Relaxed structures from a DFT study of an As dangling bond (backed by one Al, one Ga and one In) near the interface of Al2O3 on As-terminated In0.5Ga0.5As(001)

They can include metastable forms and reference structures, such as a clean host or a free molecule. Learned potentials proposed many of the starting structures, and made any amorphous part.

A reaction's end (Al58As56Ga24H5In24O81, net moment 1 μB), relaxed in HSE06:
248
Lattice="11.849 0 0 0 11.7451 0 -0.5169 -0.4714 31.2563" pbc="T T T"
As 8.362 7.872 0.133
As 7.947 2.062 0.237
As 4.088 4.669 0.195
As 0.977 0.677 0.253
As 10.596 4.752 0.349
As 0.575 6.444 0.435
H 5.142 5.729 0.482
As 9.793 9.799 0.599
As 3.61 9.286 0.762
In 6.03 8.576 1.398
In 11.759 2.691 1.548
Ga 8.538 -0.014 1.733
In 5.698 2.952 1.662
Ga 2.721 11.442 1.65
Ga 2.455 5.604 1.833
Ga 9.01 5.981 1.777
H 6.063 6.86 1.831
In 11.74 8.576 1.894
As 4.115 1.32 3.03
As 7.343 4.479 3.047
As 10.019 1.411 3.114
As 7.243 10.134 3.144
As 1.315 4.051 3.308
As 3.758 7.141 3.28
As 1.344 10.179 3.315
As 10.122 7.287 3.484
Ga 8.607 2.871 4.557
In 5.649 5.81 4.578
In 5.648 11.617 4.602
Ga 2.816 2.727 4.684
Ga 8.635 8.772 4.735
In 11.525 11.66 4.662
In 11.656 5.632 4.774
Ga 2.6 8.693 4.79
As 1.38 1.3 6.13
As 7.265 1.358 6.056
As 4.141 4.264 6.115
As 7.232 7.252 6.114
As 4.088 10.154 6.14
As 9.962 4.228 6.159
As 1.325 7.167 6.244
As 10.005 10.195 6.199
Ga 8.623 -0.074 7.593
In 5.71 2.792 7.606
In 11.629 2.783 7.595
Ga 2.754 5.704 7.613
Ga 8.603 5.76 7.581
In 5.678 8.704 7.638
Ga 2.727 11.596 7.627
In 11.574 8.677 7.67
As 4.107 1.328 9.088
As 10.023 1.335 9.067
As 1.359 4.271 9.071
As 7.27 4.292 9.084
As 4.098 7.184 9.07
As 9.96 7.202 9.1
As 1.365 10.136 9.105
As 7.285 10.191 9.081
Ga 2.736 2.812 10.534
Ga 8.679 2.829 10.511
In 11.578 5.717 10.54
Ga 2.729 8.627 10.544
In 5.713 -0.115 10.594
In 11.613 -0.125 10.555
In 5.66 5.738 10.578
Ga 8.631 8.718 10.57
As 1.344 1.389 11.996
As 7.326 1.413 12.017
As 10.039 4.214 12.043
As 1.32 7.175 12.004
As 7.25 7.23 12.019
As 4.147 10.063 11.986
As 10.04 10.167 12.046
As 4.09 4.245 12.062
Ga 2.76 -0.148 13.305
Ga 8.621 5.715 13.404
Ga 8.724 -0.013 13.482
Ga 2.638 5.679 13.486
In -0.223 8.662 13.512
In -0.203 2.802 13.601
In 5.762 2.847 13.559
In 5.706 8.653 13.601
As 4.112 1.254 14.796
As 1.398 10.253 14.82
As 3.975 7.126 14.942
As 9.941 7.142 14.873
As 7.37 10.279 14.892
As 10.102 1.345 15.143
As 1.351 4.257 15.143
As 7.287 4.422 15.061
Ga 8.75 8.786 16.305
Ga 2.822 8.871 16.287
In 5.595 -0.192 16.379
Ga 2.755 2.537 16.414
Ga 8.679 2.934 16.471
In 11.497 5.797 16.485
In -0.107 -0.22 16.61
In 5.49 5.728 16.575
As 0.71 7.993 17.494
As 6.552 7.978 17.513
H 8.415 0.321 17.726
As 4.558 3.512 17.748
As 2.113 0.577 17.781
As 7.308 1.36 17.771
As 10.611 9.483 17.904
As 4.658 9.605 17.87
As 9.993 4.503 18.253
H 1.024 7.697 18.947
Al 3.022 3.954 19.452
O 9.608 -0.219 19.746
O 1.424 4.668 19.767
O 6.892 5.907 19.832
Al -0.151 3.753 19.875
Al 6.927 7.849 19.908
O 0.011 1.967 19.976
Al 8.646 5.716 19.981
Al 1.582 1.054 20.086
Al 7.483 1.743 20.199
O 6.955 9.622 20.188
O 4.536 0.355 20.318
O 8.79 7.492 20.394
Al 10.415 1.061 20.51
O 9.148 2.344 20.532
Al 8.346 10.677 20.516
O 3.841 5.167 20.564
Al 5.641 10.826 20.626
O 2.767 2.498 20.659
O 6.116 2.794 20.715
Al 4.519 1.964 20.767
Al 5.492 5.754 20.884
O 7.139 0.168 20.956
Al 2.154 5.842 21.057
O 5.47 7.519 21.097
O 1.148 -0.123 21.285
O 2.654 7.52 21.421
O 11.166 3.871 21.601
O 8.757 4.961 21.608
O 0.418 6.382 21.624
Al 9.855 8.251 21.657
O -0.289 8.882 21.851
O 9.156 9.882 21.873
Al 9.357 3.33 22.027
Al 4.16 8.322 22.022
O 4.75 10.04 22.018
O 10.52 0.747 22.287
O 6.258 5.128 22.41
Al 1.102 7.85 22.404
Al 0.666 10.396 22.37
O 4.439 2.65 22.504
Al 6.2 3.327 22.467
O 2.024 4.764 22.512
Al 0.224 4.975 22.647
O 7.816 2.554 22.655
Al 2.743 3.197 22.745
Al 7.94 5.891 22.927
O 9.281 7.169 22.975
O 1.949 9.397 23.039
Al 9.757 10.857 23.219
Al 11.441 1.851 23.337
O 1.265 2.437 23.304
Al 4.813 10.975 23.583
O 10.13 3.005 23.682
O 4.124 7.723 23.728
O 5.917 0.741 23.761
O 11.427 10.722 23.821
O 8.49 0.021 24.012
Al 7.496 1.483 24.023
O 3.562 0.509 24.125
O 1.256 7.306 24.108
O 6.138 3.149 24.32
O -0.365 5.161 24.334
O 7.108 7.041 24.25
Al 4.663 1.933 24.443
O 8.337 4.85 24.391
O 6.144 9.994 24.365
O 9.063 9.434 24.518
O 3.253 3.285 24.618
Al 8.83 7.712 24.615
Al 2.601 8.57 24.573
Al 5.41 7.179 24.797
Al 9.986 4.296 24.912
O 3.789 9.967 24.854
Al 7.723 10.443 24.941
O 0.02 1.381 24.997
Al 6.697 4.631 25.11
Al 1.565 2.374 25.207
O 5.128 5.473 25.269
Al 0.841 6.092 25.338
Al -0.094 -0.299 25.399
Al 3.048 -0.306 25.679
O 7.929 1.667 25.809
Al 3.617 4.598 25.816
O 2.5 5.89 25.948
O 9.65 6.959 25.91
O 1.389 10.724 25.941
Al 5.339 9.842 25.992
O 1.03 3.659 26.247
O 2.492 1.288 26.288
O 4.971 1.95 26.264
O 5.351 8.087 26.329
O 2.275 8.427 26.337
O 10.372 0.053 26.493
O 9.891 3.447 26.455
Al 9.551 1.666 26.614
O 7.124 10.265 26.577
Al 6.582 2.329 26.76
O 6.828 4.093 26.759
O 0.335 6.708 26.932
O 4.42 11.075 26.905
Al 10.606 7.574 27.224
O 11.201 9.257 27.256
Al 1.189 9.543 27.362
Al 3.536 2.01 27.541
O 3.546 3.831 27.457
Al 2.192 6.97 27.483
Al 1.154 3.626 27.981
Al 10.681 10.825 27.99
Al 5.235 7.606 28.062
O 8.507 8.45 28.235
Al 7.75 9.999 28.218
Al 9.728 3.698 28.321
O 3.874 6.503 28.256
O 9.403 1.925 28.381
O 6.925 1.997 28.418
Al 6.788 4.851 28.356
O 6.63 6.589 28.433
O 0.524 11.109 28.391
O 1.895 2.1 28.632
O -0.451 4.089 28.666
O 8.501 4.919 28.727
O 1.728 5.274 28.69
O 1.827 8.429 28.686
O 9.09 11.105 28.699
Al 4.784 11.174 28.668
O 10.387 6.749 28.793
O 4.732 9.126 28.827
O 4.487 1.305 28.903
Al 3.652 4.867 28.98
Al 8.515 6.872 29.041
O 6.592 11.127 29.003
Al 8.02 0.781 29.202
O 5.461 4.087 29.231
Al -0.035 5.737 29.263
O 3.029 10.997 29.275
Al 1.605 0.431 29.384
Al 5.701 2.334 29.691
Al 3.1 9.227 29.659
H 9.785 9.624 30.474
